Relaxed structures: P63/mmc InGaO3(0001) on P-3m1 La2O3(0001)

4 cells of InGaO3(0001) on 3 of La2O3(0001), with [2-1-10] along [1-100]; the film is strained by +2.3% and +2.3% in the plane and −2.0% along its normal. The learned potential PET-MAD placed the film on the substrate, for up to three pairs of terminations. DFT then relaxed up to 6 Å on each side of the interface, with the rest of the substrate held and the rest of the film rigid, and the same atoms of each slab alone.

The interface (12 Ga, 12 In, 18 La and 63 O atoms), relaxed in r2SCAN+rVV10:
105
Lattice="0 6.7967 0 -5.8861 -3.3984 0 0 0 50.4" pbc="T T F"
O -3.925 2.262 6.863
O -0.001 2.262 6.863
O -1.963 5.66 6.863
La -1.965 1.127 7.491
La -3.927 4.525 7.491
La -0.003 4.525 7.491
O -5.883 -3.392 9.026
O -3.922 0.007 9.026
O -1.959 3.405 9.026
La -1.965 -1.135 10.52
La -3.927 2.263 10.52
La -0.003 2.263 10.52
O -3.922 -2.265 11.193
O -5.884 1.134 11.193
O -1.96 1.134 11.193
O -1.962 -1.133 12.959
O -3.924 2.266 12.959
O 0 2.266 12.959
La -3.924 -2.266 13.617
La -1.962 1.133 13.617
La 0 4.531 13.617
O -3.924 0 15.108
O 0 0 15.108
O -1.962 3.398 15.108
La -1.962 -1.133 16.599
La -3.924 2.266 16.599
La 0 2.266 16.599
O -3.924 -2.266 17.257
O -1.962 1.133 17.257
O 0 4.531 17.257
O -3.971 2.252 19.04
O -5.88 -1.073 19.087
O -1.92 5.618 19.055
La -1.977 1.125 19.718
La -5.868 1.156 19.745
La -3.92 4.528 19.695
O -3.634 -0.17 21.23
O -0.065 0.3 21.243
O -2.273 3.163 21.309
O -5.855 1.134 22.364
La -5.804 -1.119 22.607
La -1.998 -1.14 22.722
La -3.941 2.384 22.822
O -3.912 -2.229 23.434
O -2.121 1.105 23.818
O -0.478 5.979 24.798
O -0.287 2.731 25.033
Ga -1.045 0.952 25.291
Ga -0.172 4.425 25.751
O -4.736 1.884 26.921
O -1.437 0.732 27.108
O -1.407 4.121 27.197
O -4.402 -1.122 27.267
In -3.467 0.615 28.098
In -0.45 2.36 28.217
In -3.381 4.12 28.175
In -0.467 5.759 28.344
O -2.518 2.372 29.127
O -5.364 -2.785 29.215
O -2.418 -0.991 29.224
O -5.394 0.637 29.265
Ga -5.393 -2.741 31.141
Ga -2.45 -1.042 31.141
Ga -5.393 0.657 31.141
O -3.431 0.657 31.143
Ga -2.45 2.356 31.141
O -0.488 2.356 31.143
O -3.431 4.056 31.143
O -0.488 5.755 31.143
O -5.393 -2.744 33.076
O -2.45 -1.045 33.076
O -5.393 0.654 33.076
O -2.45 2.353 33.076
In -3.43 0.654 34.088
In -0.487 2.353 34.088
In -3.43 4.052 34.088
In -0.487 5.751 34.088
O -4.411 -1.046 35.1
O -1.468 0.653 35.1
O -4.411 2.352 35.1
O -1.468 4.051 35.1
Ga -4.415 -1.045 37.035
O -3.434 0.653 37.035
Ga -1.472 0.654 37.035
Ga -4.415 2.353 37.035
O -0.491 2.353 37.035
O -3.434 4.052 37.035
Ga -1.472 4.053 37.035
O -0.491 5.751 37.035
O -4.386 -1.044 38.935
O -4.386 2.355 38.935
O -1.5 0.653 39.002
O -1.5 4.052 39.002
In -3.474 0.655 39.907
In -3.474 4.053 39.907
In -0.435 2.354 40.035
In -0.435 5.752 40.035
O -5.361 -2.743 40.955
O -5.361 0.655 40.955
O -2.497 -1.044 41.077
O -2.497 2.355 41.077
Ga -2.804 -1.044 42.868
Ga -2.804 2.355 42.868
O -2.867 0.655 43.53
O -2.867 4.054 43.53

The strained slab of P63/mmc InGaO3(0001) alone (12 Ga, 12 In and 36 O atoms), relaxed in r2SCAN+rVV10:
60
Lattice="0 6.7967 0 -5.8861 -3.3984 0 0 0 32" pbc="T T F"
O -1.026 2.374 6.584
O -1.026 5.772 6.584
Ga -1.084 0.674 7.239
Ga -1.084 4.073 7.239
O -1.41 0.675 9.021
O -1.41 4.073 9.021
O -4.437 -1.024 9.127
O -4.437 2.375 9.127
In -3.474 0.675 10.053
In -3.474 4.074 10.053
In -0.434 2.374 10.188
In -0.434 5.773 10.188
O -2.41 -1.024 11.086
O -2.41 2.375 11.086
O -5.405 -2.723 11.155
O -5.405 0.675 11.155
Ga -5.375 -2.723 13.051
Ga -2.433 -1.024 13.051
Ga -5.375 0.675 13.051
O -3.413 0.675 13.053
Ga -2.433 2.374 13.051
O -0.47 2.374 13.053
O -3.413 4.074 13.053
O -0.47 5.773 13.053
O -5.375 -2.726 14.986
O -2.432 -1.027 14.986
O -5.375 0.672 14.986
O -2.432 2.371 14.986
In -3.413 0.672 15.998
In -0.47 2.371 15.998
In -3.413 4.07 15.998
In -0.47 5.769 15.998
O -4.393 -1.028 17.01
O -1.45 0.671 17.01
O -4.393 2.37 17.01
O -1.45 4.069 17.01
Ga -4.398 -1.027 18.945
O -3.417 0.671 18.945
Ga -1.455 0.672 18.945
Ga -4.398 2.371 18.945
O -0.474 2.371 18.945
O -3.417 4.07 18.945
Ga -1.455 4.071 18.945
O -0.474 5.769 18.945
O -4.368 -1.026 20.845
O -4.368 2.373 20.845
O -1.483 0.671 20.912
O -1.483 4.07 20.912
In -3.456 0.673 21.817
In -3.456 4.071 21.817
In -0.417 2.372 21.945
In -0.417 5.771 21.945
O -5.343 -2.725 22.865
O -5.343 0.673 22.865
O -2.479 -1.026 22.987
O -2.479 2.373 22.987
Ga -2.786 -1.025 24.779
Ga -2.786 2.373 24.779
O -2.849 0.674 25.44
O -2.849 4.072 25.44
